Relaxed crystal structures

Ba2GaSbS5 (Pnma), relaxed in r2SCAN+rVV10:
{"group": "Pnma", "cell": {"a": 12.157, "b": 8.868, "c": 8.952}, "sites": [["Ba", "8d", 0.177, 0.0069, 0.1202], ["Ga", "4c", 0.4055, 0.25, 0.3286], ["Sb", "4c", 0.4772, 0.25, 0.9734], ["S", "4c", 0.008, 0.25, 0.967], ["S", "4c", 0.2254, 0.25, 0.3826], ["S", "4c", 0.2888, 0.25, 0.8808], ["S", "8d", 0.0543, 0.5509, 0.6727]]}

Ra2GaSbS5 (Pnma), relaxed in r2SCAN+rVV10:
{"group": "Pnma", "cell": {"a": 12.352, "b": 9.065, "c": 9.137}, "sites": [["Ra", "8d", 0.1782, 0.006, 0.1201], ["Ga", "4c", 0.4075, 0.25, 0.3268], ["Sb", "4c", 0.4781, 0.25, 0.9771], ["S", "4c", 0.0082, 0.25, 0.9719], ["S", "4c", 0.2301, 0.25, 0.3803], ["S", "4c", 0.2936, 0.25, 0.8843], ["S", "8d", 0.0514, 0.5557, 0.6716]]}

Ra2GaPS5 (Pnma), no spin, relaxed in r2SCAN+rVV10:
{"group": "Pnma", "cell": {"a": 12.419, "b": 8.929, "c": 9.047}, "sites": [["Ra", "8d", 0.1732, 0.0042, 0.1395], ["Ga", "4c", 0.4033, 0.25, 0.3333], ["P", "4c", 0.4543, 0.25, 1.0036], ["S", "4c", 0.0115, 0.25, 0.971], ["S", "4c", 0.23, 0.25, 0.3995], ["S", "4c", 0.297, 0.25, 0.912], ["S", "8d", 0.0563, 0.5648, 0.6618]]}

Ba2GaPS5 (Pnma), no spin, relaxed in r2SCAN+rVV10:
{"group": "Pnma", "cell": {"a": 12.185, "b": 8.686, "c": 8.874}, "sites": [["Ba", "8d", 0.173, 0.005, 0.1389], ["Ga", "4c", 0.4024, 0.25, 0.3353], ["P", "4c", 0.4551, 0.25, 1.0019], ["S", "4c", 0.0117, 0.25, 0.9649], ["S", "4c", 0.2259, 0.25, 0.4017], ["S", "4c", 0.2943, 0.25, 0.9088], ["S", "8d", 0.0571, 0.5589, 0.6629]]}

Ba2InSbS5 (Pnma), relaxed in r2SCAN+rVV10:
{"group": "Pnma", "cell": {"a": 12.331, "b": 8.867, "c": 9.197}, "sites": [["Ba", "8d", 0.1779, 0.0057, 0.1292], ["In", "4c", 0.4059, 0.25, 0.3329], ["Sb", "4c", 0.4754, 0.25, 0.9733], ["S", "4c", 0.0137, 0.25, 0.9518], ["S", "4c", 0.2144, 0.25, 0.3899], ["S", "4c", 0.288, 0.25, 0.8867], ["S", "8d", 0.0545, 0.5424, 0.6633]]}

Sr2GaSbS5 (Pnma), relaxed in r2SCAN+rVV10:
{"group": "Pnma", "cell": {"a": 11.85, "b": 8.538, "c": 8.727}, "sites": [["Sr", "8d", 0.1758, 0.0072, 0.1203], ["Ga", "4c", 0.4003, 0.25, 0.3285], ["Sb", "4c", 0.4748, 0.25, 0.9677], ["S", "4c", 0.006, 0.25, 0.964], ["S", "4c", 0.2159, 0.25, 0.3801], ["S", "4c", 0.2813, 0.25, 0.8707], ["S", "8d", 0.0622, 0.5425, 0.6724]]}

Ba2AlSbS5 (Pnma), relaxed in r2SCAN+rVV10:
{"group": "Pnma", "cell": {"a": 12.155, "b": 8.886, "c": 8.959}, "sites": [["Ba", "8d", 0.1769, 0.0072, 0.12], ["Al", "4c", 0.4058, 0.25, 0.3255], ["Sb", "4c", 0.4772, 0.25, 0.975], ["S", "4c", 0.0063, 0.25, 0.9714], ["S", "4c", 0.228, 0.25, 0.3805], ["S", "4c", 0.2892, 0.25, 0.8805], ["S", "8d", 0.0545, 0.5525, 0.6744]]}

Sr2GaPS5 (Pnma), no spin, relaxed in r2SCAN+rVV10:
{"group": "Pnma", "cell": {"a": 11.829, "b": 8.287, "c": 8.605}, "sites": [["Sr", "8d", 0.1726, 0.005, 0.1394], ["Ga", "4c", 0.4002, 0.25, 0.337], ["P", "4c", 0.4555, 0.25, 0.9988], ["S", "4c", 0.0112, 0.25, 0.9571], ["S", "4c", 0.2187, 0.25, 0.4022], ["S", "4c", 0.2897, 0.25, 0.9021], ["S", "8d", 0.0599, 0.5485, 0.6639]]}

Ca2GaSbS5 (Pnma), relaxed in r2SCAN+rVV10:
{"group": "Pnma", "cell": {"a": 11.529, "b": 8.25, "c": 8.802}, "sites": [["Ca", "8d", 0.1669, 0.0063, 0.1299], ["Ga", "4c", 0.3864, 0.25, 0.3209], ["Sb", "4c", 0.4698, 0.25, 0.9674], ["S", "4c", -0.0022, 0.25, 0.9752], ["S", "4c", 0.1959, 0.25, 0.3574], ["S", "4c", 0.2775, 0.25, 0.8504], ["S", "8d", 0.0796, 0.534, 0.6668]]}

Ca2GaPS5 (Pnma), no spin, relaxed in r2SCAN+rVV10:
{"group": "Pnma", "cell": {"a": 11.525, "b": 7.967, "c": 8.461}, "sites": [["Ca", "8d", 0.1714, 0.0054, 0.1397], ["Ga", "4c", 0.3928, 0.25, 0.3339], ["P", "4c", 0.4515, 0.25, 0.9951], ["S", "4c", 0.0035, 0.25, 0.9552], ["S", "4c", 0.2056, 0.25, 0.3886], ["S", "4c", 0.2831, 0.25, 0.8903], ["S", "8d", 0.0679, 0.5393, 0.6617]]}
